Relaxed point defects in Y6WO12 (R-3)

Each is one defect in a periodic cell, named by the atoms that it adds and removes. Nearby atoms may have rearranged, and its site needn't be the most stable one. Unless it was free, the lattice is the bulk crystal's, which may come from another functional.

W in place of one Y atom (O48W5Y23, charge +3), loosely relaxed in r2SCAN:
76
Lattice="-4.8807 -8.4536 0 4.8807 -8.4536 0 0 -5.6357 12.4326" pbc="T T T"
Y -2.296 -10.897 0.244
Y 1.42 -9.48 0.185
Y 0.815 -13.469 0.268
O 1.997 -11.556 0.611
O -0.802 -9.377 0.621
O -1.258 -12.868 0.672
O 3.252 -8.116 1.03
O 0.505 -1.537 1.048
O -3.834 -7.251 1.098
O -1.088 -6.839 2.054
O 1.61 -5.963 2.095
O -0.555 -4.095 2.085
O 1.217 -9.648 2.45
O 0.734 -13.182 2.532
O -2.06 -10.991 2.532
Y -1.496 -13.047 2.933
Y 2.226 -11.605 2.868
Y -0.853 -9.095 2.902
W -0.028 -5.63 3.102
Y 2.545 -8.082 3.198
Y 1.429 -15.101 3.325
Y -4.1 -10.581 3.302
O 3.566 -10.039 3.768
O -2.881 -8.676 3.818
O -0.861 -15.016 3.924
O 0.539 -7.227 4.13
O 1.078 -4.409 4.148
O -1.606 -5.402 4.206
O 1.517 -11.667 5.144
O -0.536 -9.809 5.137
O -1.005 -12.989 5.487
O -4.114 -10.379 5.582
O 3.012 -8.05 5.65
O 0.906 -15.16 5.712
W -0.957 -14.866 5.956
Y 3.479 -10.259 6.002
Y -2.569 -8.936 6.03
W 0.119 -11.215 6.326
Y 2.558 -13.707 6.444
Y -3.448 -12.324 6.386
Y 0.752 -7.755 6.355
O -2.773 -14.422 6.679
O 4.065 -12.203 6.807
O -1.325 -7.254 6.759
O -1.613 -10.951 7.162
O 1.15 -9.923 7.184
O 0.692 -12.531 7.482
O -0.602 -15.233 7.792
O -1.034 -18.116 8.218
O 1.584 -17.239 8.241
O -3.61 -12.501 8.632
O 0.757 -7.486 8.608
O 2.878 -13.815 8.695
Y -2.566 -14.472 9.074
Y 4.061 -11.988 9.107
Y -1.453 -7.424 9.095
W 0.045 -17.023 9.336
Y -2.216 -10.986 9.516
Y 1.448 -9.419 9.548
Y 0.893 -13.333 9.604
O -1.229 -12.929 9.925
O -0.78 -9.388 9.904
O 2.089 -11.474 9.964
O -1.589 -16.45 10.179
O 0.999 -15.621 10.214
O 0.495 -18.43 10.39
O -0.495 -20.96 11.404
O 3.767 -15.307 11.379
O -3.313 -14.403 11.362
O 0.782 -13.132 11.832
O -2.065 -11.014 11.766
O 1.253 -9.599 11.783
Y -1.449 -13.072 12.215
Y 2.29 -11.604 12.243
Y -0.855 -9.132 12.199
W -0.004 -5.641 12.409

W in place of one Y atom (O48W5Y23, charge +2, atomic moments summing to 1 μB), loosely relaxed in r2SCAN:
76
Lattice="-4.8807 -8.4536 0 4.8807 -8.4536 0 0 -5.6357 12.4326" pbc="T T T"
Y 0.801 -13.426 0.197
Y -2.305 -10.883 0.206
Y 1.411 -9.474 0.177
O 2.002 -11.541 0.61
O -0.807 -9.369 0.618
O -1.266 -12.852 0.658
O 3.26 -8.114 1.043
O 0.508 -1.526 1.05
O -3.829 -7.227 1.092
O -1.094 -6.836 2.058
O 1.606 -5.96 2.093
O -0.552 -4.09 2.095
O 0.734 -13.17 2.508
O -2.065 -10.981 2.521
O 1.212 -9.643 2.459
Y -1.492 -13.031 2.908
Y 2.23 -11.602 2.87
Y -0.863 -9.098 2.897
W -0.024 -5.633 3.112
Y 2.548 -8.089 3.223
Y 1.446 -15.089 3.298
Y -4.099 -10.582 3.312
O 3.574 -10.042 3.752
O -2.888 -8.663 3.816
O -0.865 -14.979 3.908
O 0.539 -7.218 4.14
O -1.613 -5.407 4.203
O 1.082 -4.412 4.153
O -0.549 -9.84 5.104
O 1.577 -11.667 5.16
O -0.984 -12.886 5.46
O -4.114 -10.387 5.584
O 2.978 -8.096 5.638
O 0.92 -15.197 5.774
W -0.915 -14.895 5.906
Y 3.451 -10.27 6.019
Y -2.555 -8.952 6.044
W 0.063 -11.293 6.266
Y -3.416 -12.334 6.402
Y 0.786 -7.787 6.38
Y 2.571 -13.702 6.463
O -2.699 -14.433 6.701
O 4.089 -12.216 6.812
O -1.302 -7.257 6.757
O -1.644 -10.914 7.176
O 1.093 -9.962 7.182
O 0.671 -12.576 7.465
O -0.573 -15.432 7.952
O -1.105 -18.169 8.248
O 1.599 -17.212 8.234
O -3.606 -12.521 8.637
O 0.769 -7.487 8.618
O 2.884 -13.808 8.703
Y -2.536 -14.484 9.082
Y 4.082 -11.931 9.12
Y -1.451 -7.419 9.091
W -0.007 -16.902 9.231
Y -2.265 -10.941 9.507
Y 1.457 -9.446 9.516
Y 0.891 -13.343 9.598
O -1.23 -12.912 9.931
O -0.785 -9.378 9.911
O 2.079 -11.495 9.981
O -1.618 -16.478 10.246
O 0.494 -18.414 10.298
O 1.008 -15.627 10.274
O -0.495 -20.949 11.413
O 3.779 -15.292 11.38
O -3.305 -14.393 11.372
O 0.777 -13.123 11.841
O -2.063 -10.999 11.77
O 1.241 -9.61 11.787
Y -1.449 -13.056 12.209
Y 2.283 -11.596 12.241
Y -0.854 -9.126 12.192
W 4.876 -14.083 12.415

Y in place of one W atom (O96W7Y49, charge -3), loosely relaxed in r2SCAN:
152
Lattice="9.7614 -5.6357 -6.2163 -9.7614 -5.6357 -6.2163 0 11.2715 -6.2163" pbc="T T T"
Y 0.851 -2.159 -15.395
Y -2.297 0.343 -15.395
Y 1.444 1.817 -15.395
O -1.236 -1.626 -14.928
O 2.026 -0.256 -14.927
O -0.791 1.882 -14.927
O 1.078 -4.375 -14.519
O -4.329 1.253 -14.519
O 3.249 3.122 -14.52
O -3.278 -3.136 -13.474
O 4.358 -1.269 -13.474
O -1.08 4.41 -13.474
O 0.781 -1.877 -13.043
O -2.017 0.263 -13.043
O 1.235 1.614 -13.043
Y -1.434 -1.797 -12.67
Y 2.273 -0.345 -12.67
Y -0.839 2.142 -12.67
Y 0.803 -7.833 -12.246
Y -2.285 -5.296 -12.21
Y 1.44 -3.837 -12.238
Y -4.045 0.672 -12.236
Y 5.728 0.668 -12.21
Y -7.183 3.223 -12.247
Y 2.603 3.166 -12.238
Y -3.443 4.626 -12.21
Y 6.381 4.611 -12.247
O -1.268 -7.215 -11.767
O 2.03 -5.885 -11.812
O -0.787 -3.746 -11.812
O -6.113 1.185 -11.811
O 3.635 1.191 -11.812
O 6.882 2.51 -11.768
O -2.85 2.553 -11.811
O -5.614 4.706 -11.767
O 4.081 4.701 -11.812
O 1.336 -9.83 -11.365
O -4.358 -4.356 -11.381
O 3.279 -2.503 -11.386
O -3.809 -1.587 -11.385
O 5.953 -1.598 -11.38
O -9.181 3.758 -11.365
O 0.528 4.092 -11.385
O -1.594 5.955 -11.381
O 7.845 6.071 -11.365
O -3.301 -8.672 -10.366
O 4.337 -6.928 -10.404
O -1.076 -1.223 -10.376
O -8.169 -0.292 -10.404
O 1.599 -0.32 -10.374
O -0.522 1.545 -10.375
O 9.16 1.478 -10.366
O -5.861 7.195 -10.366
O 3.832 7.221 -10.406
O 1.234 -4.002 -9.958
O -4.081 0.932 -9.956
O 2.848 3.071 -9.958
O 0.739 -7.467 -9.905
O -2.03 -5.346 -9.925
O 5.644 0.914 -9.926
O -6.837 3.093 -9.905
O -3.614 4.432 -9.926
O 6.096 4.374 -9.905
Y 2.272 -5.993 -9.562
Y -6.325 1.029 -9.562
Y 4.053 4.965 -9.561
Y -1.454 -7.422 -9.531
Y -0.838 -3.478 -9.54
Y 3.432 1.016 -9.539
Y -2.594 2.466 -9.539
Y 7.153 2.452 -9.531
Y -5.701 4.97 -9.531
W 0 0 -9.326
Y -4.054 -4.965 -9.092
Y 5.7 -4.97 -9.121
Y -7.153 -2.452 -9.12
Y 2.593 -2.466 -9.113
Y -3.433 -1.016 -9.113
Y 6.324 -1.028 -9.089
Y 0.838 3.478 -9.112
Y -2.272 5.993 -9.09
Y 1.453 7.422 -9.121
O -6.096 -4.374 -8.746
O 3.613 -4.432 -8.726
O -2.848 -3.071 -8.694
O 6.836 -3.093 -8.747
O -5.645 -0.914 -8.726
O 4.081 -0.932 -8.695
O -1.234 4.002 -8.694
O 2.029 5.346 -8.726
O -0.74 7.467 -8.747
O 5.86 -7.195 -8.286
O -9.16 -1.478 -8.286
O 0.522 -1.545 -8.277
O -1.599 0.32 -8.278
O 1.076 1.223 -8.276
O 3.3 8.672 -8.287
O -3.832 -7.221 -8.247
O 8.168 0.292 -8.248
O -4.338 6.928 -8.248
O -7.846 -6.072 -7.287
O 1.593 -5.954 -7.271
O -0.528 -4.091 -7.267
O 9.18 -3.758 -7.287
O -5.953 1.598 -7.272
O 3.81 1.587 -7.267
O -3.279 2.503 -7.266
O 4.358 4.356 -7.271
O -1.336 9.831 -7.287
O 5.614 -4.706 -6.885
O -6.882 -2.51 -6.884
O 1.267 7.215 -6.884
O -4.081 -4.701 -6.843
O 2.849 -2.553 -6.841
O -3.636 -1.191 -6.84
O 6.112 -1.185 -6.84
O 0.786 3.746 -6.84
O -2.03 5.885 -6.84
Y -6.383 -4.612 -6.406
Y 3.443 -4.626 -6.443
Y -2.603 -3.166 -6.415
Y 7.183 -3.223 -6.405
Y -5.729 -0.668 -6.442
Y 4.044 -0.672 -6.416
Y -1.441 3.837 -6.414
Y 2.285 5.297 -6.442
Y -0.803 7.833 -6.406
W 0 -5.636 -6.218
W -4.881 2.818 -6.218
W 4.88 2.818 -6.218
Y 0.837 -2.141 -5.982
Y -2.274 0.345 -5.982
Y 1.433 1.797 -5.982
O -1.236 -1.614 -5.609
O 2.016 -0.263 -5.609
O -0.781 1.877 -5.609
O 1.079 -4.409 -5.177
O -4.359 1.269 -5.178
O 3.278 3.136 -5.178
O -3.25 -3.121 -4.133
O 4.328 -1.254 -4.134
O -1.078 4.375 -4.133
O 0.791 -1.882 -3.724
O -2.027 0.257 -3.725
O 1.235 1.626 -3.724
Y -1.444 -1.817 -3.257
Y 2.297 -0.343 -3.256
Y -0.852 2.16 -3.257
W -4.881 -2.818 -3.11
W 4.88 -2.818 -3.109
W 0 5.636 -3.109
Y 0 0 -0.001
